Relaxed structures from a DFT study of P on N's site at the prismatic stacking fault on (11-20) in AlN (P63mc)

They can include metastable forms and reference structures, such as a clean host or a free molecule. Learned potentials proposed many of the starting structures, and made any amorphous part.

A guest at one site (Al120N119P), relaxed in r2SCAN:
240
Lattice="9.9579 0 0 0 10.7633 0 -2.4895 0 23.4933" pbc="T T T"
Al 0.072 0.894 0.718
P 3.113 0.898 0.718
Al 5.334 0.894 0.718
N 8.084 0.896 0.718
N 0.604 4.475 0.718
Al 2.505 4.461 0.718
N 5.564 4.469 0.718
Al 7.465 4.489 0.718
Al 0.009 6.272 0.718
N 3.082 6.26 0.718
Al 4.983 6.267 0.718
N 8.065 6.281 0.718
Al 2.399 9.597 0.718
N 0.525 9.798 0.718
N 5.676 9.81 0.718
Al 7.557 9.826 0.718
N 0.524 1.82 2.331
N 5.676 1.815 2.321
Al 7.557 1.81 2.308
Al -0.008 3.622 2.287
N 3.088 3.65 2.334
Al 4.996 3.578 2.288
N 8.07 3.621 2.279
Al 2.5 7.117 2.302
N 0.599 7.151 2.284
N 5.575 7.158 2.276
Al 7.47 7.164 2.28
Al -0.007 8.94 2.305
N 3.088 8.891 2.307
Al 4.995 8.96 2.265
N 8.07 8.951 2.303
Al 2.397 1.922 2.509
Al 4.996 0.907 3.833
N 5.576 4.485 3.843
Al 7.47 4.49 3.842
Al 0.001 6.278 3.846
Al 4.991 6.278 3.841
N 8.062 6.281 3.84
N 0.604 9.862 3.834
Al 2.506 9.868 3.83
N 5.564 9.866 3.826
Al 7.465 9.863 3.838
Al -0.008 0.884 3.872
N 3.088 0.91 3.92
N 8.07 0.884 3.863
N 0.598 4.49 3.851
Al 2.498 4.519 3.882
N 3.094 6.285 3.87
N 0.599 1.794 5.412
N 5.575 1.794 5.401
Al 7.471 1.797 5.4
Al 0.005 3.587 5.398
N 3.085 3.594 5.416
Al 4.988 3.588 5.396
N 8.065 3.59 5.392
N 0.596 7.178 5.394
Al 2.497 7.193 5.403
N 5.577 7.18 5.392
Al 7.475 7.183 5.391
Al 0.008 8.971 5.392
N 3.085 8.982 5.398
Al 4.982 8.972 5.387
N 8.065 8.975 5.393
Al 2.499 1.801 5.455
Al 4.987 0.89 6.948
N 0.595 4.483 6.948
N 5.576 4.483 6.946
Al 7.473 4.499 6.94
Al 0.004 6.274 6.942
Al 4.985 6.275 6.94
N 8.065 6.289 6.942
N 0.596 9.864 6.945
Al 2.495 9.882 6.947
N 5.576 9.862 6.941
Al 7.473 9.879 6.94
Al 0.001 0.89 6.954
N 3.09 0.905 6.983
N 8.064 0.907 6.951
Al 2.494 4.505 6.956
N 3.086 6.294 6.951
N 0.604 1.792 8.499
Al 2.495 1.824 8.519
N 5.585 1.792 8.496
Al 7.474 1.821 8.501
Al 0.005 3.571 8.5
N 3.094 3.602 8.5
Al 4.986 3.571 8.5
N 8.073 3.601 8.491
N 0.604 7.173 8.491
Al 2.496 7.204 8.502
N 5.584 7.172 8.49
Al 7.475 7.202 8.496
Al 0.006 8.951 8.497
N 3.094 8.982 8.495
Al 4.986 8.952 8.496
N 8.073 8.981 8.49
Al 0.012 0.897 10.017
Al 4.993 0.898 10.017
N 3.099 0.965 10.027
N 8.076 0.963 10.016
N 0.608 4.429 10.015
N 5.587 4.429 10.016
Al 2.503 4.497 10.019
Al 7.481 4.494 10.013
Al 0.013 6.282 10.014
N 3.097 6.349 10.018
Al 4.993 6.282 10.014
N 8.076 6.347 10.014
N 0.608 9.808 10.014
N 5.586 9.808 10.014
Al 2.504 9.875 10.017
Al 7.481 9.873 10.013
Al 2.502 0.896 11.821
Al 7.481 0.896 11.815
N 0.608 0.962 11.814
N 5.588 0.962 11.816
N 3.098 4.429 11.817
N 8.076 4.428 11.813
Al 0.013 4.495 11.814
Al 4.992 4.495 11.816
N 0.608 6.348 11.814
Al 2.503 6.282 11.818
N 5.587 6.347 11.815
Al 7.481 6.281 11.815
N 3.097 9.806 11.818
N 8.076 9.806 11.814
Al 0.013 9.872 11.815
Al 4.992 9.873 11.816
Al 0.006 1.821 13.325
N 3.095 1.792 13.338
Al 4.985 1.821 13.33
N 8.073 1.791 13.334
N 0.605 3.6 13.334
Al 2.496 3.571 13.332
N 5.583 3.6 13.337
Al 7.474 3.571 13.329
Al 0.006 7.203 13.33
N 3.095 7.172 13.34
Al 4.985 7.202 13.333
N 8.073 7.172 13.337
N 0.605 8.981 13.337
Al 2.496 8.951 13.334
N 5.584 8.981 13.339
Al 7.475 8.951 13.331
N 0.597 0.907 14.872
Al 2.495 0.891 14.885
N 5.575 0.908 14.882
Al 7.472 0.891 14.881
Al 0.004 4.501 14.881
N 3.086 4.483 14.884
Al 4.983 4.5 14.887
N 8.065 4.483 14.881
N 0.597 6.29 14.881
Al 2.495 6.273 14.888
N 5.575 6.29 14.885
Al 7.473 6.273 14.886
Al 0.005 9.881 14.884
N 3.086 9.864 14.886
Al 4.984 9.88 14.888
N 8.065 9.864 14.883
Al 0.006 1.803 16.413
N 3.088 1.798 16.429
Al 4.985 1.801 16.43
N 8.064 1.798 16.424
N 0.597 3.595 16.424
Al 2.497 3.59 16.433
N 5.575 3.594 16.433
Al 7.474 3.59 16.431
Al 0.006 7.184 16.43
N 3.086 7.178 16.435
Al 4.985 7.182 16.436
N 8.065 7.178 16.432
N 0.597 8.974 16.429
Al 2.496 8.97 16.437
N 5.575 8.974 16.434
Al 7.474 8.97 16.434
N 0.601 0.897 17.947
Al 2.499 0.898 17.979
N 5.574 0.9 17.978
Al 7.471 0.898 17.972
N -1.894 4.49 17.981
Al 0.005 4.496 17.971
N 3.086 4.49 17.984
Al 4.985 4.489 17.986
N 0.596 6.287 17.979
Al 2.496 6.283 17.987
N 5.575 6.282 17.987
Al 7.474 6.282 17.984
N -1.893 9.87 17.984
Al 0.007 9.872 17.979
N 3.086 9.868 17.989
Al 4.985 9.87 17.986
N -1.891 1.796 19.518
Al 0.009 1.798 19.474
N 3.086 1.796 19.529
Al 4.981 1.795 19.529
N 0.596 3.591 19.514
Al 2.498 3.589 19.533
N 5.575 3.588 19.538
Al 7.473 3.589 19.53
N -1.894 7.181 19.536
Al 0.007 7.191 19.526
N 3.087 7.182 19.539
Al 4.985 7.18 19.538
N 0.595 8.979 19.532
Al 2.492 8.974 19.543
N 5.575 8.972 19.537
Al 7.476 8.973 19.536
N 0.599 0.909 21.009
Al 0.008 4.518 21.047
Al 2.506 0.907 21.096
N 5.58 0.883 21.066
Al 7.46 0.884 21.057
N -1.891 4.491 21.078
N 3.087 4.486 21.086
Al 4.981 4.489 21.087
N 0.604 6.283 21.059
Al 2.501 6.278 21.089
N 5.573 6.28 21.088
Al 7.469 6.278 21.083
N -1.885 9.863 21.095
Al 0.016 9.867 21.099
N 3.074 9.867 21.103
Al 4.975 9.861 21.091
Al -0.093 1.921 22.419
N -1.966 1.82 22.597
N 3.187 1.815 22.609
Al 5.067 1.81 22.621
N 0.598 3.649 22.595
Al 2.507 3.578 22.641
N 5.58 3.621 22.65
Al 7.46 3.622 22.642
Al 0.01 7.117 22.627
N -1.891 7.151 22.645
Al 4.981 7.164 22.649
N 0.598 8.891 22.622
Al 7.461 8.94 22.624
N 5.581 8.95 22.626
N 3.085 7.158 22.653
Al 2.506 8.96 22.665

A guest at one site (Al120N119P), relaxed in r2SCAN:
240
Lattice="9.9579 0 0 0 10.7633 0 -2.4895 0 23.4933" pbc="T T T"
Al 4.996 0.888 0.712
Al -0.007 6.313 0.734
Al 4.997 6.269 0.735
N 8.071 6.312 0.727
N 0.6 9.842 0.731
Al 2.501 9.808 0.75
N 5.576 9.849 0.724
Al 7.471 9.855 0.728
N 3.089 0.818 0.754
Al -0.006 0.868 0.752
N 8.071 0.878 0.751
N 0.525 4.511 0.779
N 5.678 4.506 0.768
Al 7.558 4.501 0.755
N 3.088 6.341 0.782
Al 2.398 4.612 0.957
N 0.605 1.791 2.282
Al 2.507 1.795 2.277
N 5.565 1.794 2.274
Al 7.466 1.79 2.286
Al -0.007 3.575 2.32
Al 4.997 3.599 2.281
N 8.071 3.574 2.311
N 0.599 7.182 2.299
Al 2.499 7.21 2.329
N 5.577 7.177 2.291
Al 7.471 7.181 2.289
Al 0.002 8.969 2.293
N 3.095 8.975 2.318
Al 4.992 8.969 2.288
N 8.063 8.971 2.288
N 3.089 3.6 2.368
Al 0.009 0.9 3.84
N 3.086 0.908 3.844
Al 4.983 0.902 3.835
N 8.066 0.901 3.839
N 5.576 4.487 3.847
Al 7.471 4.487 3.848
Al 0.005 6.279 3.846
Al 4.988 6.28 3.844
N 8.065 6.28 3.838
N 0.597 9.871 3.84
N 5.577 9.872 3.838
Al 7.475 9.872 3.839
N 0.6 4.487 3.858
Al 2.499 4.49 3.903
N 3.086 6.283 3.862
Al 2.497 9.883 3.851
N 0.597 1.797 5.393
Al 2.498 1.801 5.397
N 5.577 1.795 5.39
Al 7.475 1.799 5.391
Al 0.004 3.588 5.404
N 3.091 3.59 5.431
Al 4.989 3.588 5.398
N 8.064 3.593 5.4
N 0.596 7.179 5.396
Al 2.496 7.188 5.406
N 5.577 7.179 5.395
Al 7.476 7.182 5.39
Al 0.006 8.972 5.392
N 3.087 8.98 5.399
Al 4.987 8.973 5.39
N 8.066 8.975 5.391
Al 0.005 0.891 6.94
N 3.087 0.908 6.947
Al 4.985 0.891 6.938
N 8.066 0.908 6.942
N 5.578 4.484 6.947
Al 7.474 4.5 6.943
Al 0.005 6.274 6.942
Al 4.985 6.274 6.942
N 8.065 6.291 6.942
N 0.597 9.865 6.942
Al 2.495 9.883 6.944
N 5.577 9.864 6.942
Al 7.474 9.881 6.938
N 0.597 4.484 6.95
Al 2.495 4.502 6.961
N 3.087 6.292 6.952
N 0.606 1.791 8.489
Al 2.497 1.821 8.498
N 5.584 1.791 8.488
Al 7.475 1.82 8.494
Al 0.006 3.57 8.499
N 3.096 3.599 8.502
Al 4.987 3.57 8.498
N 8.074 3.6 8.491
N 0.605 7.174 8.49
Al 2.497 7.205 8.501
N 5.585 7.174 8.49
Al 7.475 7.204 8.494
Al 0.007 8.953 8.495
N 3.095 8.983 8.492
Al 4.986 8.953 8.495
N 8.074 8.983 8.488
Al 0.014 0.898 10.011
Al 4.993 0.898 10.011
N 3.098 0.964 10.014
N 8.077 0.964 10.011
N 0.609 4.429 10.011
N 5.588 4.428 10.014
Al 2.503 4.494 10.017
Al 7.482 4.494 10.011
Al 0.014 6.282 10.01
N 3.098 6.348 10.016
Al 4.993 6.281 10.012
N 8.077 6.347 10.011
N 0.608 9.809 10.011
N 5.588 9.809 10.012
Al 2.504 9.875 10.013
Al 7.482 9.874 10.01
Al 2.504 0.898 11.814
Al 7.482 0.898 11.812
N 0.609 0.964 11.81
N 5.587 0.964 11.812
N 3.099 4.429 11.814
N 8.076 4.428 11.809
Al 0.013 4.494 11.807
Al 4.993 4.494 11.813
N 0.608 6.348 11.809
Al 2.504 6.282 11.814
N 5.588 6.347 11.812
Al 7.482 6.281 11.811
N 3.098 9.809 11.813
N 8.077 9.809 11.811
Al 0.014 9.875 11.811
Al 4.993 9.875 11.813
Al 0.007 1.821 13.326
N 3.095 1.791 13.337
Al 4.986 1.82 13.329
N 8.074 1.791 13.334
N 0.606 3.599 13.323
Al 2.497 3.57 13.327
N 5.584 3.6 13.333
Al 7.474 3.57 13.324
Al 0.007 7.205 13.323
N 3.095 7.174 13.336
Al 4.986 7.204 13.329
N 8.074 7.174 13.333
N 0.606 8.983 13.332
Al 2.497 8.953 13.33
N 5.584 8.983 13.336
Al 7.475 8.953 13.328
N 0.597 0.908 14.878
Al 2.495 0.891 14.886
N 5.576 0.908 14.882
Al 7.474 0.891 14.883
Al 0.005 4.502 14.863
N 3.088 4.484 14.878
Al 4.984 4.5 14.88
N 8.065 4.484 14.873
N 0.597 6.292 14.872
Al 2.496 6.274 14.883
N 5.576 6.291 14.882
Al 7.473 6.274 14.881
Al 0.005 9.883 14.88
N 3.087 9.864 14.883
Al 4.984 9.881 14.886
N 8.065 9.864 14.881
Al 0.008 1.801 16.427
N 3.087 1.795 16.435
Al 4.986 1.799 16.433
N 8.065 1.796 16.43
N 0.602 3.59 16.393
Al 2.5 3.588 16.426
N 5.575 3.593 16.424
Al 7.472 3.588 16.42
Al 0.007 7.188 16.418
N 3.087 7.18 16.43
Al 4.986 7.182 16.434
N 8.065 7.179 16.427
N 0.597 8.98 16.425
Al 2.497 8.973 16.434
N 5.576 8.975 16.433
Al 7.475 8.972 16.432
Al 0.01 4.49 17.921
N 0.596 0.908 17.98
Al 2.493 0.901 17.99
N 5.576 0.901 17.985
Al 7.477 0.9 17.984
N -1.89 4.487 17.966
N 3.087 4.487 17.977
Al 4.982 4.487 17.976
N 0.597 6.283 17.962
Al 2.499 6.28 17.981
N 5.576 6.28 17.986
Al 7.474 6.279 17.978
N -1.893 9.871 17.983
Al 0.008 9.883 17.974
N 3.088 9.872 17.986
Al 4.986 9.872 17.985
N -1.884 1.791 19.542
Al 0.017 1.795 19.547
Al 4.976 1.79 19.538
N 0.6 3.6 19.456
Al 2.507 3.598 19.544
N 5.581 3.574 19.513
Al 7.461 3.575 19.504
N -1.89 7.182 19.525
Al 0.009 7.21 19.495
N 3.088 7.177 19.533
Al 4.982 7.181 19.535
N 0.605 8.975 19.506
Al 2.502 8.969 19.536
N 5.573 8.971 19.536
Al 7.47 8.969 19.531
N 3.075 1.794 19.551
Al -0.092 4.612 20.867
N -1.965 4.511 21.045
N 0.599 6.34 21.042
N 0.599 0.818 21.07
Al 2.507 0.888 21.112
N 5.582 0.878 21.073
Al 7.462 0.868 21.072
N 3.188 4.506 21.056
Al 5.068 4.501 21.069
Al 2.508 6.269 21.089
N 5.581 6.312 21.098
Al 7.461 6.313 21.09
N -1.89 9.842 21.093
Al 0.011 9.808 21.074
N 3.086 9.849 21.1
Al 4.982 9.855 21.097
Al -0.09 1.525 22.659
N -1.964 1.726 22.659
N 3.188 1.738 22.659
Al 5.069 1.754 22.659
P 0.624 3.589 22.659
Al 2.845 3.586 22.659
N 5.596 3.587 22.659
Al 7.542 3.585 22.659
N -1.885 7.166 22.659
Al 0.016 7.152 22.659
N 3.076 7.16 22.659
Al 4.977 7.18 22.659
N 0.593 8.951 22.659
Al 2.494 8.958 22.659
N 5.576 8.972 22.659
Al 7.478 8.963 22.659
